Relaxed structures from a DFT study of SiMe3(NMe2) adsorbed on Ir(111), with a quarter layer of O in fcc hollows (2×2)

They can include metastable forms and reference structures, such as a clean host or a free molecule. Learned potentials proposed many of the starting structures, and made any amorphous part.

A slab (C5H15Ir64NO4Si), relaxed in r2SCAN+rVV10 with the first 32 atoms held:
90
Lattice="10.8437 0 0 -5.4218 9.3909 0 0 0 29" pbc="T T F"
Ir 0 1.565 5
Ir 2.711 1.565 5
Ir 5.422 1.565 5
Ir 8.133 1.565 5
Ir -1.355 3.913 5
Ir 1.355 3.913 5
Ir 4.066 3.913 5
Ir 6.777 3.913 5
Ir -2.711 6.261 5
Ir 0 6.261 5
Ir 2.711 6.261 5
Ir 5.422 6.261 5
Ir -4.066 8.608 5
Ir -1.355 8.608 5
Ir 1.355 8.608 5
Ir 4.066 8.608 5
Ir 1.355 0.783 7.213
Ir 4.066 0.783 7.213
Ir 6.777 0.783 7.213
Ir 9.488 0.783 7.213
Ir 0 3.13 7.213
Ir 2.711 3.13 7.213
Ir 5.422 3.13 7.213
Ir 8.133 3.13 7.213
Ir -1.355 5.478 7.213
Ir 1.355 5.478 7.213
Ir 4.066 5.478 7.213
Ir 6.777 5.478 7.213
Ir -2.711 7.826 7.213
Ir 0 7.826 7.213
Ir 2.711 7.826 7.213
Ir 5.422 7.826 7.213
Ir 1.357 2.347 9.402
Ir 4.07 2.349 9.384
Ir 6.783 2.346 9.401
Ir -1.352 2.352 9.397
Ir -2.703 4.692 9.385
Ir -0.001 4.691 9.393
Ir 2.718 4.69 9.379
Ir 5.424 4.69 9.384
Ir -4.062 7.045 9.381
Ir -1.351 7.04 9.398
Ir 1.359 7.046 9.381
Ir 4.07 7.041 9.403
Ir -5.415 9.388 9.379
Ir -2.711 9.388 9.384
Ir 0.008 9.387 9.38
Ir 2.711 9.388 9.382
Ir 0.059 1.591 11.63
Ir 2.657 1.595 11.637
Ir 5.472 1.592 11.634
Ir 8.07 1.591 11.631
Ir 1.366 3.848 11.627
Ir 6.764 3.84 11.626
Ir -1.356 3.917 11.602
Ir 4.067 3.913 11.56
Ir -2.653 6.304 11.621
Ir -0.052 6.303 11.622
Ir 2.766 6.292 11.635
Ir 5.361 6.296 11.634
Ir 4.067 8.547 11.637
Ir -4.066 8.607 11.561
Ir -1.355 8.551 11.63
Ir 1.357 8.607 11.562
O 1.351 5.476 12.848
O 6.78 5.477 12.832
O 4.065 0.779 12.854
O 9.486 0.789 12.85
H -1.444 4.043 13.384
H -3.287 7.621 14.252
H -0.296 7.045 14.428
H 7.037 3.576 14.51
C -1.162 4.004 14.587
H -0.201 4.511 14.607
H -1.086 2.922 14.716
N -2.157 4.609 15.32
H 6.394 6.798 15.289
C -3.487 7.313 15.283
C 7.477 3.817 15.486
C -0.444 6.997 15.511
Si -2.096 6.27 15.95
H 0.398 6.453 15.945
H -0.404 8.025 15.882
H -3.583 8.22 15.887
H 7.697 2.879 16.005
H 6.735 4.372 16.06
C -2.288 6.107 17.803
H -3.242 5.653 18.077
H -1.489 5.499 18.234
H -2.251 7.094 18.271

A slab (C5H15Ir64NO4Si), relaxed in r2SCAN+rVV10 with the first 32 atoms held:
90
Lattice="10.8437 0 0 -5.4218 9.3909 0 0 0 29" pbc="T T F"
Ir 0 1.565 5
Ir 2.711 1.565 5
Ir 5.422 1.565 5
Ir 8.133 1.565 5
Ir -1.355 3.913 5
Ir 1.355 3.913 5
Ir 4.066 3.913 5
Ir 6.777 3.913 5
Ir -2.711 6.261 5
Ir 0 6.261 5
Ir 2.711 6.261 5
Ir 5.422 6.261 5
Ir -4.066 8.608 5
Ir -1.355 8.608 5
Ir 1.355 8.608 5
Ir 4.066 8.608 5
Ir 1.355 0.783 7.213
Ir 4.066 0.783 7.213
Ir 6.777 0.783 7.213
Ir 9.488 0.783 7.213
Ir 0 3.13 7.213
Ir 2.711 3.13 7.213
Ir 5.422 3.13 7.213
Ir 8.133 3.13 7.213
Ir -1.355 5.478 7.213
Ir 1.355 5.478 7.213
Ir 4.066 5.478 7.213
Ir 6.777 5.478 7.213
Ir -2.711 7.826 7.213
Ir 0 7.826 7.213
Ir 2.711 7.826 7.213
Ir 5.422 7.826 7.213
Ir -1.351 2.349 9.384
Ir 1.361 2.347 9.401
Ir 6.779 2.346 9.399
Ir 4.068 2.351 9.393
Ir -2.703 4.69 9.378
Ir 0.003 4.691 9.384
Ir 2.721 4.69 9.391
Ir 5.421 4.691 9.392
Ir -4.063 7.046 9.381
Ir -1.35 7.041 9.403
Ir 1.361 7.045 9.383
Ir 4.069 7.04 9.398
Ir -5.414 9.387 9.381
Ir -2.711 9.387 9.381
Ir 0.008 9.389 9.38
Ir 2.712 9.388 9.383
Ir 0.053 1.596 11.634
Ir 2.649 1.594 11.627
Ir 5.484 1.586 11.625
Ir 8.081 1.596 11.637
Ir 1.35 3.846 11.632
Ir 6.79 3.843 11.621
Ir -1.353 3.913 11.562
Ir 4.076 3.914 11.605
Ir -2.651 6.293 11.632
Ir -0.054 6.293 11.637
Ir 2.765 6.304 11.63
Ir 5.363 6.307 11.62
Ir -1.354 8.543 11.636
Ir -4.063 8.607 11.562
Ir 1.357 8.607 11.56
Ir 4.067 8.551 11.633
O 4.062 0.784 12.846
O 1.363 5.476 12.847
O 6.769 5.478 12.831
O 9.49 0.783 12.852
H 4.225 3.94 13.387
H 6.14 2.063 14.421
H 7.98 4.27 14.536
H 5.38 6.695 14.49
H 3.228 3.078 14.6
C 3.957 3.89 14.6
H 3.509 4.87 14.747
C 5.58 2.281 15.342
N 5.089 3.651 15.34
H 4.748 1.576 15.4
C 7.891 4.581 15.579
C 5.458 6.572 15.572
H -2.355 5.489 15.697
H 6.134 7.349 15.938
H 4.476 6.764 16.011
Si 6.12 4.907 16.067
H 6.247 2.123 16.19
H 8.339 3.808 16.207
C 5.964 4.702 17.919
H 6.244 3.697 18.242
H 4.943 4.892 18.258
H 6.625 5.405 18.433

A slab (C5H15Ir64NO4Si), relaxed in r2SCAN+rVV10 with the first 32 atoms held:
90
Lattice="10.8437 0 0 -5.4218 9.3909 0 0 0 29" pbc="T T F"
Ir 0 1.565 5
Ir 2.711 1.565 5
Ir 5.422 1.565 5
Ir 8.133 1.565 5
Ir -1.355 3.913 5
Ir 1.355 3.913 5
Ir 4.066 3.913 5
Ir 6.777 3.913 5
Ir -2.711 6.261 5
Ir 0 6.261 5
Ir 2.711 6.261 5
Ir 5.422 6.261 5
Ir -4.066 8.608 5
Ir -1.355 8.608 5
Ir 1.355 8.608 5
Ir 4.066 8.608 5
Ir 1.355 0.783 7.213
Ir 4.066 0.783 7.213
Ir 6.777 0.783 7.213
Ir 9.488 0.783 7.213
Ir 0 3.13 7.213
Ir 2.711 3.13 7.213
Ir 5.422 3.13 7.213
Ir 8.133 3.13 7.213
Ir -1.355 5.478 7.213
Ir 1.355 5.478 7.213
Ir 4.066 5.478 7.213
Ir 6.777 5.478 7.213
Ir -2.711 7.826 7.213
Ir 0 7.826 7.213
Ir 2.711 7.826 7.213
Ir 5.422 7.826 7.213
Ir -1.352 2.349 9.378
Ir 1.359 2.345 9.389
Ir 4.073 2.349 9.379
Ir 6.783 2.341 9.393
Ir -2.702 4.69 9.376
Ir -0.001 4.691 9.379
Ir 2.72 4.694 9.375
Ir 5.423 4.693 9.379
Ir -4.064 7.045 9.379
Ir -1.349 7.043 9.394
Ir 4.066 7.045 9.395
Ir 1.358 7.052 9.406
Ir -5.417 9.385 9.376
Ir -2.709 9.385 9.381
Ir 0.011 9.383 9.4
Ir 2.695 9.378 9.417
Ir 0.065 1.601 11.626
Ir 2.642 1.608 11.624
Ir 5.491 1.613 11.611
Ir 8.084 1.598 11.61
Ir 1.358 3.837 11.623
Ir -1.353 3.911 11.56
Ir 4.07 3.912 11.553
Ir 6.783 3.86 11.628
Ir -2.667 6.284 11.624
Ir -0.065 6.289 11.613
Ir 2.782 6.291 11.609
Ir 5.377 6.29 11.631
Ir -1.365 8.532 11.619
Ir 4.07 8.549 11.615
Ir -4.065 8.608 11.555
Ir 1.332 8.594 11.774
O 4.066 0.807 12.799
O 9.512 0.797 12.837
O 1.375 5.462 12.808
O 6.78 5.477 12.857
H 7.618 1.075 14.165
H -0.767 5.625 14.215
H -2.31 8.277 14.224
H 3.381 8.374 14.166
N 1.265 8.557 14.208
H 5.858 1.118 14.386
H 2.512 6.842 14.386
C 6.772 0.588 14.647
C 2.527 7.899 14.647
C -0.252 5.95 15.121
C -1.763 8.575 15.119
H 3.661 0.273 15.169
H 0.687 5.404 15.19
Si -0.082 7.795 15.268
H 6.929 0.641 15.729
H 2.654 8.006 15.729
H -0.877 5.661 15.973
H -2.319 8.197 15.984
C 0.412 8.098 17.062
H 1.36 7.65 17.36
H 0.421 9.15 17.35
H -0.367 7.615 17.658

A slab (C5H15Ir64NO4Si), relaxed in r2SCAN+rVV10 with the first 32 atoms held:
90
Lattice="10.8437 0 0 -5.4218 9.3909 0 0 0 29" pbc="T T F"
Ir 0 1.565 5
Ir 2.711 1.565 5
Ir 5.422 1.565 5
Ir 8.133 1.565 5
Ir -1.355 3.913 5
Ir 1.355 3.913 5
Ir 4.066 3.913 5
Ir 6.777 3.913 5
Ir -2.711 6.261 5
Ir 0 6.261 5
Ir 2.711 6.261 5
Ir 5.422 6.261 5
Ir -4.066 8.608 5
Ir -1.355 8.608 5
Ir 1.355 8.608 5
Ir 4.066 8.608 5
Ir 1.355 0.783 7.213
Ir 4.066 0.783 7.213
Ir 6.777 0.783 7.213
Ir 9.488 0.783 7.213
Ir 0 3.13 7.213
Ir 2.711 3.13 7.213
Ir 5.422 3.13 7.213
Ir 8.133 3.13 7.213
Ir -1.355 5.478 7.213
Ir 1.355 5.478 7.213
Ir 4.066 5.478 7.213
Ir 6.777 5.478 7.213
Ir -2.711 7.826 7.213
Ir 0 7.826 7.213
Ir 2.711 7.826 7.213
Ir 5.422 7.826 7.213
Ir -1.351 2.349 9.383
Ir 1.361 2.347 9.4
Ir 6.78 2.347 9.399
Ir 4.071 2.35 9.392
Ir -2.704 4.691 9.378
Ir 0.002 4.69 9.383
Ir 2.72 4.69 9.389
Ir 5.42 4.691 9.394
Ir -4.063 7.046 9.382
Ir -1.351 7.04 9.403
Ir 1.361 7.043 9.383
Ir 4.07 7.039 9.401
Ir -5.415 9.386 9.381
Ir -2.712 9.388 9.383
Ir 0.008 9.387 9.377
Ir 2.712 9.387 9.383
Ir 0.049 1.595 11.634
Ir 2.642 1.591 11.627
Ir 5.485 1.592 11.621
Ir 8.081 1.595 11.633
Ir 1.345 3.845 11.631
Ir 6.79 3.849 11.621
Ir -1.354 3.912 11.561
Ir 4.071 3.909 11.601
Ir -2.655 6.291 11.635
Ir -0.055 6.292 11.637
Ir 2.766 6.301 11.63
Ir 5.367 6.303 11.628
Ir -1.353 8.54 11.634
Ir 4.066 8.549 11.634
Ir -4.064 8.606 11.561
Ir 1.356 8.607 11.562
O 4.065 0.785 12.835
O 1.362 5.474 12.848
O 6.772 5.479 12.847
O 9.485 0.782 12.854
H 4.128 3.788 13.382
H 6.314 0.47 14.284
H 7.297 3.344 14.445
H 2.575 1.945 14.526
C 4.216 4.08 14.58
H 5.125 4.674 14.599
H 3.305 4.674 14.687
C 5.957 0.452 15.318
N 4.251 2.932 15.338
H -0.384 9.254 15.335
C 2.971 2.261 15.499
C 7.172 3.26 15.529
H 8.086 2.804 15.919
H 7.102 4.269 15.941
H 1.284 9.319 15.92
Si 5.73 2.179 15.976
H 2.241 2.93 15.967
H 3.083 1.372 16.12
C 5.493 2.108 17.829
H 4.632 1.499 18.111
H 5.35 3.106 18.249
H 6.373 1.666 18.303

A slab (C5H15Ir64NO4Si), relaxed in r2SCAN+rVV10 with the first 32 atoms held:
90
Lattice="10.8437 0 0 -5.4218 9.3909 0 0 0 29" pbc="T T F"
Ir 0 1.565 5
Ir 2.711 1.565 5
Ir 5.422 1.565 5
Ir 8.133 1.565 5
Ir -1.355 3.913 5
Ir 1.355 3.913 5
Ir 4.066 3.913 5
Ir 6.777 3.913 5
Ir -2.711 6.261 5
Ir 0 6.261 5
Ir 2.711 6.261 5
Ir 5.422 6.261 5
Ir -4.066 8.608 5
Ir -1.355 8.608 5
Ir 1.355 8.608 5
Ir 4.066 8.608 5
Ir 1.355 0.783 7.213
Ir 4.066 0.783 7.213
Ir 6.777 0.783 7.213
Ir 9.488 0.783 7.213
Ir 0 3.13 7.213
Ir 2.711 3.13 7.213
Ir 5.422 3.13 7.213
Ir 8.133 3.13 7.213
Ir -1.355 5.478 7.213
Ir 1.355 5.478 7.213
Ir 4.066 5.478 7.213
Ir 6.777 5.478 7.213
Ir -2.711 7.826 7.213
Ir 0 7.826 7.213
Ir 2.711 7.826 7.213
Ir 5.422 7.826 7.213
Ir 8.138 0 9.373
Ir 1.354 2.331 9.404
Ir 4.073 2.348 9.382
Ir 6.786 2.346 9.405
Ir -1.352 2.361 9.41
Ir -2.698 4.69 9.403
Ir -0.012 4.691 9.429
Ir 2.713 4.689 9.375
Ir 5.427 4.687 9.38
Ir -4.061 7.041 9.377
Ir -1.357 7.04 9.425
Ir 1.355 7.044 9.393
Ir 4.087 7.05 9.396
Ir -5.414 9.388 9.372
Ir -2.708 9.388 9.376
Ir 0.006 9.388 9.376
Ir 1.382 3.897 11.545
Ir 2.732 6.259 11.542
Ir 1.367 8.584 11.544
Ir 0.04 1.559 11.595
Ir 2.68 1.58 11.633
Ir 5.463 1.585 11.631
Ir 8.086 1.589 11.617
Ir 6.768 3.849 11.614
Ir 4.029 3.935 11.557
Ir -2.688 6.294 11.608
Ir 0.012 6.28 11.596
Ir 5.374 6.288 11.627
Ir -4.062 8.607 11.558
Ir -1.364 8.584 11.608
Ir 4.08 8.554 11.621
Ir -1.315 3.937 11.739
O 4.081 0.787 12.892
O 9.463 0.759 12.877
O 6.745 5.451 12.862
O 0.133 6.363 13.97
H 1.624 7.778 13.982
H -0.117 2.168 14.089
N -1.236 3.971 14.079
H 0.867 3.637 14.213
H -2.85 7.197 14.168
H 8.343 2.296 14.335
H 7.499 3.857 14.342
H 0.012 8.397 14.443
C -0.064 3.161 14.53
C 0.707 7.558 14.537
C 8.394 3.332 14.666
Si -1.055 5.598 14.858
C -2.574 6.635 15.06
H -3.443 6.051 15.365
H -0.075 3.055 15.618
H 0.963 7.384 15.584
H 8.454 3.344 15.763
H -2.354 7.353 15.857
H 0.675 5.023 16.587
C -0.367 5.344 16.582
H -0.949 4.606 17.14
H -0.437 6.281 17.137

A slab (C5H15Ir64NO4Si), relaxed in rev-vdW-DF2 with the first 32 atoms held:
90
Lattice="10.9141 0 0 -5.4571 9.4519 0 0 0 29.1885" pbc="T T F"
Ir 0 1.575 5.033
Ir 2.729 1.575 5.033
Ir 5.457 1.575 5.033
Ir 8.186 1.575 5.033
Ir -1.364 3.938 5.033
Ir 1.364 3.938 5.033
Ir 4.092 3.938 5.033
Ir 6.821 3.938 5.033
Ir -2.729 6.302 5.033
Ir 0 6.302 5.033
Ir 2.729 6.302 5.033
Ir 5.457 6.302 5.033
Ir -4.092 8.664 5.033
Ir -1.364 8.664 5.033
Ir 1.364 8.664 5.033
Ir 4.092 8.664 5.033
Ir 1.364 0.788 7.26
Ir 4.092 0.788 7.26
Ir 6.821 0.788 7.26
Ir 9.55 0.788 7.26
Ir 0 3.15 7.26
Ir 2.729 3.15 7.26
Ir 5.457 3.15 7.26
Ir 8.186 3.15 7.26
Ir -1.364 5.514 7.26
Ir 1.364 5.514 7.26
Ir 4.092 5.514 7.26
Ir 6.821 5.514 7.26
Ir -2.729 7.877 7.26
Ir 0 7.877 7.26
Ir 2.729 7.877 7.26
Ir 5.457 7.877 7.26
Ir 4.096 2.363 9.446
Ir -2.721 4.722 9.447
Ir 2.734 4.722 9.44
Ir 5.459 4.721 9.445
Ir -4.089 7.09 9.443
Ir 1.367 7.091 9.443
Ir -5.452 9.45 9.44
Ir -2.728 9.449 9.445
Ir 0.006 9.449 9.442
Ir 2.728 9.449 9.444
Ir -1.362 2.367 9.457
Ir 1.366 2.362 9.469
Ir 6.826 2.362 9.468
Ir -0.002 4.721 9.455
Ir -1.361 7.086 9.466
Ir 4.096 7.087 9.471
Ir 4.094 3.938 11.635
Ir -4.092 8.663 11.636
Ir 1.366 8.663 11.637
Ir 0.055 1.597 11.7
Ir 2.679 1.603 11.71
Ir 5.504 1.6 11.707
Ir 8.128 1.598 11.703
Ir -1.364 3.941 11.676
Ir 1.375 3.878 11.698
Ir 6.809 3.873 11.698
Ir -2.677 6.341 11.695
Ir -0.047 6.341 11.697
Ir 2.779 6.33 11.707
Ir 5.403 6.333 11.708
Ir -1.364 8.61 11.704
Ir 4.093 8.608 11.709
O 4.093 0.784 12.947
O 9.549 0.795 12.946
O 1.362 5.508 12.942
O 6.824 5.511 12.93
H -1.416 4.045 13.49
H -3.255 7.518 14.486
H -0.239 6.987 14.603
H 7.039 3.679 14.66
C -1.133 3.922 14.698
H -0.15 4.404 14.742
H -1.083 2.825 14.768
N -2.106 4.508 15.485
C -3.413 7.229 15.537
C 7.573 3.743 15.625
H 6.525 6.726 15.599
C -0.352 6.89 15.694
H 7.791 2.717 15.966
H 0.501 6.31 16.078
H -0.283 7.905 16.118
H -3.466 8.152 16.136
Si -2.007 6.164 16.161
H 6.905 4.222 16.353
C -2.149 5.953 18.023
H -3.106 5.496 18.317
H -1.337 5.323 18.414
H -2.087 6.934 18.519

A slab (C5H15Ir64NO4Si), relaxed in vdW-DF2 with the first 32 atoms held:
90
Lattice="11.2731 0 0 -5.6365 9.7628 0 0 0 30.1484" pbc="T T F"
Ir 0 1.627 5.198
Ir 2.818 1.627 5.198
Ir 5.637 1.627 5.198
Ir 8.455 1.627 5.198
Ir -1.409 4.068 5.198
Ir 1.409 4.068 5.198
Ir 4.227 4.068 5.198
Ir 7.045 4.068 5.198
Ir -2.818 6.509 5.198
Ir 0 6.509 5.198
Ir 2.818 6.509 5.198
Ir 5.637 6.509 5.198
Ir -4.227 8.949 5.198
Ir -1.409 8.949 5.198
Ir 1.409 8.949 5.198
Ir 4.227 8.949 5.198
Ir 1.409 0.814 7.499
Ir 4.227 0.814 7.499
Ir 7.045 0.814 7.499
Ir 9.864 0.814 7.499
Ir 0 3.254 7.499
Ir 2.818 3.254 7.499
Ir 5.637 3.254 7.499
Ir 8.455 3.254 7.499
Ir -1.409 5.695 7.499
Ir 1.409 5.695 7.499
Ir 4.227 5.695 7.499
Ir 7.045 5.695 7.499
Ir -2.818 8.136 7.499
Ir 0 8.136 7.499
Ir 2.818 8.136 7.499
Ir 5.637 8.136 7.499
Ir 4.23 2.441 9.745
Ir -2.808 4.877 9.749
Ir 2.826 4.876 9.74
Ir 5.639 4.878 9.747
Ir -4.225 7.323 9.744
Ir 1.412 7.324 9.743
Ir -5.629 9.759 9.739
Ir -2.818 9.761 9.745
Ir 0.008 9.759 9.74
Ir 2.818 9.761 9.744
Ir -1.408 2.444 9.759
Ir 1.408 2.441 9.769
Ir 7.048 2.441 9.769
Ir -0.001 4.878 9.757
Ir -1.408 7.321 9.765
Ir 4.228 7.322 9.774
Ir -1.406 4.07 12.045
Ir 4.23 4.068 12.005
Ir -4.226 8.947 12.004
Ir 1.413 8.947 12.006
Ir 0.1 1.673 12.106
Ir 2.728 1.678 12.116
Ir 5.719 1.672 12.114
Ir 8.348 1.676 12.108
Ir 1.423 3.957 12.102
Ir 7.033 3.953 12.104
Ir -2.724 6.573 12.098
Ir -0.095 6.579 12.1
Ir 2.91 6.563 12.116
Ir 5.534 6.57 12.116
Ir 4.226 8.846 12.117
Ir -1.408 8.855 12.109
O 7.047 5.696 13.242
O 4.224 0.812 13.275
O 9.862 0.825 13.258
O 1.402 5.691 13.252
H -1.415 4.146 14.047
H -3.064 7.663 14.983
C -1.134 4.007 15.189
H 7.346 4.003 15.198
H -0.009 7.014 15.216
H -1.121 2.919 15.299
H -0.132 4.423 15.265
N -2.072 4.641 16.039
C -3.229 7.44 16.04
C 7.902 3.945 16.143
H 7.043 7.011 16.133
C -0.171 6.934 16.294
H 8.057 2.889 16.386
H -3.218 8.389 16.586
Si -1.891 6.292 16.716
H 0.624 6.308 16.708
H -0.056 7.937 16.717
H 7.291 4.396 16.925
C -2.095 6.137 18.592
H -3.074 5.735 18.867
H -1.332 5.482 19.02
H -2.002 7.119 19.065

A slab (C5H15Ir64NO4Si), relaxed in rev-vdW-DF2 with the first 32 atoms held:
90
Lattice="10.9141 0 0 -5.4571 9.4519 0 0 0 29.1885" pbc="T T F"
Ir 0 1.575 5.033
Ir 2.729 1.575 5.033
Ir 5.457 1.575 5.033
Ir 8.186 1.575 5.033
Ir -1.364 3.938 5.033
Ir 1.364 3.938 5.033
Ir 4.092 3.938 5.033
Ir 6.821 3.938 5.033
Ir -2.729 6.302 5.033
Ir 0 6.302 5.033
Ir 2.729 6.302 5.033
Ir 5.457 6.302 5.033
Ir -4.092 8.664 5.033
Ir -1.364 8.664 5.033
Ir 1.364 8.664 5.033
Ir 4.092 8.664 5.033
Ir 1.364 0.788 7.26
Ir 4.092 0.788 7.26
Ir 6.821 0.788 7.26
Ir 9.55 0.788 7.26
Ir 0 3.15 7.26
Ir 2.729 3.15 7.26
Ir 5.457 3.15 7.26
Ir 8.186 3.15 7.26
Ir -1.364 5.514 7.26
Ir 1.364 5.514 7.26
Ir 4.092 5.514 7.26
Ir 6.821 5.514 7.26
Ir -2.729 7.877 7.26
Ir 0 7.877 7.26
Ir 2.729 7.877 7.26
Ir 5.457 7.877 7.26
Ir 8.19 0 9.435
Ir 4.099 2.363 9.444
Ir 2.73 4.721 9.435
Ir 5.461 4.719 9.441
Ir -4.088 7.087 9.439
Ir -5.452 9.45 9.434
Ir 0.005 9.45 9.438
Ir -2.726 9.45 9.439
Ir 1.363 2.346 9.469
Ir -1.362 2.378 9.471
Ir 6.829 2.361 9.471
Ir -2.716 4.72 9.463
Ir -0.013 4.722 9.488
Ir -1.368 7.088 9.486
Ir 1.362 7.089 9.452
Ir 4.113 7.096 9.461
Ir 1.39 3.926 11.621
Ir 4.055 3.961 11.632
Ir 2.746 6.299 11.618
Ir 1.375 8.638 11.617
Ir -4.089 8.664 11.633
Ir 0.037 1.57 11.668
Ir 2.699 1.59 11.706
Ir 5.496 1.595 11.703
Ir 8.143 1.598 11.689
Ir 6.812 3.878 11.686
Ir -2.708 6.334 11.68
Ir 0.01 6.321 11.668
Ir 5.411 6.327 11.7
Ir -1.371 8.641 11.682
Ir 4.105 8.612 11.694
Ir -1.323 3.966 11.812
O 4.109 0.791 12.98
O 9.524 0.763 12.966
O 6.789 5.485 12.95
O 0.139 6.405 14.102
H 1.591 7.872 14.058
H -0.115 2.188 14.185
N -1.241 3.997 14.194
H 0.873 3.67 14.308
H -2.85 7.252 14.272
H 8.401 2.31 14.423
H 7.553 3.883 14.451
C -0.062 3.186 14.633
C 0.717 7.6 14.674
H -0.007 8.43 14.661
C 8.455 3.35 14.771
Si -1.065 5.635 14.985
C -2.598 6.674 15.171
H -3.481 6.079 15.443
H -0.062 3.072 15.729
H 1.06 7.396 15.7
H 8.513 3.344 15.876
H -2.401 7.385 15.991
H 0.655 5.032 16.736
C -0.388 5.375 16.723
H -0.994 4.649 17.285
H -0.443 6.326 17.274

A slab (C5H15Ir64NO4Si), relaxed in vdW-DF2 with the first 32 atoms held:
90
Lattice="11.2731 0 0 -5.6365 9.7628 0 0 0 30.1484" pbc="T T F"
Ir 0 1.627 5.198
Ir 2.818 1.627 5.198
Ir 5.637 1.627 5.198
Ir 8.455 1.627 5.198
Ir -1.409 4.068 5.198
Ir 1.409 4.068 5.198
Ir 4.227 4.068 5.198
Ir 7.045 4.068 5.198
Ir -2.818 6.509 5.198
Ir 0 6.509 5.198
Ir 2.818 6.509 5.198
Ir 5.637 6.509 5.198
Ir -4.227 8.949 5.198
Ir -1.409 8.949 5.198
Ir 1.409 8.949 5.198
Ir 4.227 8.949 5.198
Ir 1.409 0.814 7.499
Ir 4.227 0.814 7.499
Ir 7.045 0.814 7.499
Ir 9.864 0.814 7.499
Ir 0 3.254 7.499
Ir 2.818 3.254 7.499
Ir 5.637 3.254 7.499
Ir 8.455 3.254 7.499
Ir -1.409 5.695 7.499
Ir 1.409 5.695 7.499
Ir 4.227 5.695 7.499
Ir 7.045 5.695 7.499
Ir -2.818 8.136 7.499
Ir 0 8.136 7.499
Ir 2.818 8.136 7.499
Ir 5.637 8.136 7.499
Ir 2.821 -0.001 9.75
Ir 5.641 -0.001 9.741
Ir 8.459 0.002 9.742
Ir 4.233 2.438 9.749
Ir 2.828 4.875 9.733
Ir 5.642 4.877 9.747
Ir 1.408 7.327 9.746
Ir -5.629 9.759 9.745
Ir -1.409 2.443 9.764
Ir 1.407 2.42 9.77
Ir 7.049 2.44 9.775
Ir -2.813 4.877 9.753
Ir -0.011 4.876 9.762
Ir -4.225 7.321 9.75
Ir -1.422 7.33 9.772
Ir 4.247 7.335 9.768
Ir 1.42 4.06 12
Ir 4.179 4.095 12.006
Ir -0.001 6.517 12.026
Ir 2.824 6.507 12
Ir -4.225 8.945 12.012
Ir 1.413 8.903 11.999
Ir 0.085 1.664 12.092
Ir 2.723 1.685 12.122
Ir 5.72 1.671 12.116
Ir 8.36 1.676 12.108
Ir 7.039 3.956 12.102
Ir -1.361 4.101 12.073
Ir -2.726 6.569 12.091
Ir 5.523 6.565 12.118
Ir 4.226 8.849 12.111
Ir -1.407 8.85 12.107
O 7.034 5.674 13.247
O 4.238 0.818 13.28
O 9.838 0.818 13.282
H 1.777 7.793 14.795
H -0.253 2.301 14.925
O 0.184 6.491 14.978
H 8.638 2.55 15.086
H -3.158 6.748 15.053
H 0.823 3.689 15.157
N -1.253 4.153 15.224
H 7.891 4.137 15.32
C 0.913 7.663 15.446
H 0.282 8.556 15.388
C -0.111 3.227 15.482
C 8.731 3.505 15.605
Si -1.005 5.776 15.928
C -2.587 6.783 15.979
H -2.335 7.83 16.179
H -0.032 2.972 16.549
H 1.261 7.521 16.472
H 8.68 3.307 16.688
H -3.237 6.442 16.791
H 0.671 5.207 17.729
C -0.345 5.608 17.697
H -0.342 6.574 18.21
H -0.986 4.938 18.278

A slab (Ir64O4), relaxed in r2SCAN+rVV10 with the first 32 atoms held:
68
Lattice="10.8437 0 0 -5.4218 9.3909 0 0 0 25" pbc="T T F"
Ir 0 1.565 5
Ir 2.711 1.565 5
Ir 5.422 1.565 5
Ir 8.133 1.565 5
Ir -1.355 3.913 5
Ir 1.355 3.913 5
Ir 4.066 3.913 5
Ir 6.777 3.913 5
Ir -2.711 6.261 5
Ir 0 6.261 5
Ir 2.711 6.261 5
Ir 5.422 6.261 5
Ir -4.066 8.608 5
Ir -1.355 8.608 5
Ir 1.355 8.608 5
Ir 4.066 8.608 5
Ir 1.355 0.783 7.213
Ir 4.066 0.783 7.213
Ir 6.777 0.783 7.213
Ir 9.488 0.783 7.213
Ir 0 3.13 7.213
Ir 2.711 3.13 7.213
Ir 5.422 3.13 7.213
Ir 8.133 3.13 7.213
Ir -1.355 5.478 7.213
Ir 1.355 5.478 7.213
Ir 4.066 5.478 7.213
Ir 6.777 5.478 7.213
Ir -2.711 7.826 7.213
Ir 0 7.826 7.213
Ir 2.711 7.826 7.213
Ir 5.422 7.826 7.213
Ir 5.43 0 9.374
Ir -1.351 2.344 9.38
Ir 1.357 2.33 9.4
Ir 4.074 2.349 9.382
Ir 6.782 2.345 9.402
Ir -2.706 4.69 9.38
Ir -0.004 4.709 9.401
Ir 2.72 4.691 9.379
Ir 5.423 4.69 9.382
Ir -4.063 7.042 9.381
Ir -1.364 7.049 9.412
Ir 1.361 7.047 9.375
Ir 4.08 7.05 9.405
Ir -5.416 9.387 9.379
Ir -2.693 9.381 9.409
Ir 2.699 9.381 9.407
Ir 0.045 1.578 11.629
Ir 2.648 1.605 11.629
Ir 5.471 1.63 11.636
Ir 8.07 1.59 11.63
Ir -1.315 3.935 11.557
Ir 1.345 3.903 11.55
Ir 4.023 3.932 11.559
Ir 6.782 3.858 11.635
Ir -2.721 6.247 11.615
Ir 0.017 6.216 11.613
Ir 2.759 6.243 11.552
Ir 5.382 6.285 11.638
Ir -4.068 8.604 11.566
Ir 1.356 8.573 11.618
Ir 4.067 8.559 11.621
Ir -1.408 8.545 11.69
O 9.479 0.792 12.857
O 4.072 0.858 12.852
O 6.758 5.449 12.887
O 0.053 7.76 12.926
